Relaxed surfaces of SbIn2Se2Cs (P-4m2)

Miller indices refer to the conventional cell with roughly a = 4.3 Å, c = 10.7 Å. A slab's termination, or an adsorbate's site, needn't be the most stable one. Unless it was free, the lattice is the bulk crystal's, which may come from another functional.

A (001) slab (2 Cs, 4 In, 2 Sb and 4 Se atoms), relaxed in r2SCAN+rVV10:
12
Lattice="6.1282 0 0 0 6.1282 0 0 0 27.143" pbc="T T F"
Cs 0 0 8.633
Se 3.064 0 10.322
Se 0 3.064 10.322
In 4.513 1.615 11.854
In 1.615 4.513 11.854
Sb 0 0 13.448
Sb 3.064 3.064 13.695
In 1.449 1.449 15.289
In 4.679 4.679 15.289
Se 3.064 0 16.821
Se 0 3.064 16.821
Cs 3.064 3.064 18.51

A (001) slab (1 Cs, 2 In, 1 Sb and 2 Se atoms), relaxed in r2SCAN+rVV10 with the first 2 atoms held:
6
Lattice="4.3333 0 0 0 4.3333 0 0 0 25.0199" pbc="T T F"
Sb 0 0 11.448
In 0 2.167 13.168
Se 2.167 2.167 8.227
In 2.167 0 9.618
Se 2.167 2.167 14.85
Cs 0 0 16.478

A (114) slab (6 Cs, 12 In, 6 Sb and 12 Se atoms), relaxed in r2SCAN+rVV10:
36
Lattice="6.1282 0 0 0 16.3114 0 0 0 27.3422" pbc="T T F"
Sb 0.191 7.331 8.025
Se 0.264 2.632 8.164
Cs 6.093 15.277 8.712
In 5.273 4.863 8.753
Se 5.651 11.578 9.192
In 4.727 9.271 9.251
Se 3.112 0.174 10.261
In 1.746 2.403 10.309
Sb 3.09 4.826 10.485
In 1.337 7.058 10.623
Cs 2.758 12.768 10.762
Se 2.837 9.164 11.031
Se 6.072 14.338 12.348
In 4.589 0.2 12.463
Sb 0.037 2.493 12.543
Cs 5.972 10.723 12.805
In 4.549 4.756 12.852
Se 6.054 6.934 12.876
Cs 2.908 8.281 14.538
Se 2.989 12.07 14.466
In 1.485 14.247 14.49
Sb 3.101 0.199 14.8
In 1.525 2.492 14.879
Se 3.008 4.665 14.994
Se 5.901 9.839 16.311
Cs 5.822 6.236 16.58
In 4.401 11.945 16.719
Sb 0.026 14.177 16.857
In 4.81 0.289 17.033
Se 0.048 2.518 17.081
Se 2.587 7.425 18.15
In 1.663 9.733 18.092
Cs 3.029 3.726 18.63
In 2.209 14.14 18.59
Se 3.328 0.06 19.178
Sb 3.255 11.673 19.317

A (112) slab (5 Cs, 10 In, 5 Sb and 10 Se atoms), relaxed in r2SCAN+rVV10:
30
Lattice="6.1282 0 0 0 12.3854 0 0 0 29.132" pbc="T T F"
Se 5.659 1.278 8.376
Sb 0.214 9.369 8.648
Cs 2.635 2.901 8.754
In 4.721 11.553 9.213
In 5.254 7.358 10.169
Se 0.172 5.027 10.362
Se 2.853 12.126 10.905
In 1.353 10.021 11.192
Sb 3.076 7.861 11.812
Cs 6.081 1.738 11.975
In 1.688 5.543 12.455
Se 3.122 3.444 12.993
Se 6.103 10.623 13.378
In 4.591 8.574 14.036
Cs 3.006 0.128 14.566
Sb 0.041 6.321 14.566
In 4.591 4.067 15.096
Se 6.103 2.019 15.754
Se 3.122 9.198 16.139
In 1.688 7.099 16.677
Cs 6.081 10.904 17.157
Sb 3.076 4.781 17.32
In 1.353 2.621 17.94
Se 2.853 0.516 18.227
Se 0.172 7.615 18.77
In 5.254 5.284 18.963
In 4.721 1.089 19.919
Cs 2.635 9.741 20.378
Sb 0.214 3.272 20.484
Se 5.659 11.364 20.756

A (113) slab (10 Cs, 20 In, 10 Sb and 20 Se atoms), relaxed in r2SCAN+rVV10 with the first 18 atoms held:
60
Lattice="12.2564 0 0 3.0641 14.1542 0 0 0 28.0299" pbc="T T F"
Se 6.128 3.717 11.899
Se 12.256 3.717 11.899
Cs 6.128 0.112 12.85
Cs 12.256 0.112 12.85
Se 3.064 10.662 13.801
Se 9.192 10.662 13.801
Sb 3.064 6.194 14.015
Sb 9.192 6.194 14.015
In 7.66 8.497 13.966
In 13.789 8.497 13.966
In 1.532 3.892 14.063
In 7.66 3.892 14.063
Se 3.064 1.727 14.229
Se 9.192 1.727 14.229
Cs 6.128 12.276 15.18
Cs 12.256 12.276 15.18
Se 6.128 8.672 16.131
Se 12.256 8.672 16.131
Cs 12.379 4.035 8.348
Sb 9.432 10.279 8.853
Sb 3.33 10.381 8.857
Se 5.641 0.361 9.149
Se 11.787 0.581 9.226
Se 9.429 5.701 9.615
Se 3.238 5.79 9.571
In 7.747 12.319 9.686
In 13.931 12.467 9.664
In 8.298 7.998 9.893
In 2.169 8.105 9.894
Cs 8.65 1.995 10.109
Cs 2.979 2.035 10.518
In 4.405 10.478 11.516
In 10.538 10.5 11.486
Se 5.961 12.577 11.539
Se 12.088 12.624 11.482
Sb 6.138 8.235 11.636
Sb 12.271 8.271 11.636
In 4.702 5.855 11.773
In 10.856 5.879 11.815
In 4.72 6.511 16.217
In 10.838 6.534 16.257
Sb 6.145 4.133 16.394
Sb 12.265 4.139 16.395
In 4.403 1.909 16.525
In 10.541 1.891 16.531
Se 15.16 13.923 16.54
Se 9.018 13.963 16.499
Cs 9.097 10.365 17.51
Cs 2.535 10.376 17.916
In 2.164 4.321 18.148
In 8.308 4.355 18.122
In 7.758 0.055 18.34
Se 3.308 6.616 18.436
Se 9.366 6.671 18.445
In 4.731 14.086 18.368
Se 5.656 11.822 18.815
Se 11.78 12.01 18.865
Sb 3.316 2.027 19.175
Sb 9.446 2.09 19.174
Cs 6.234 8.364 19.682
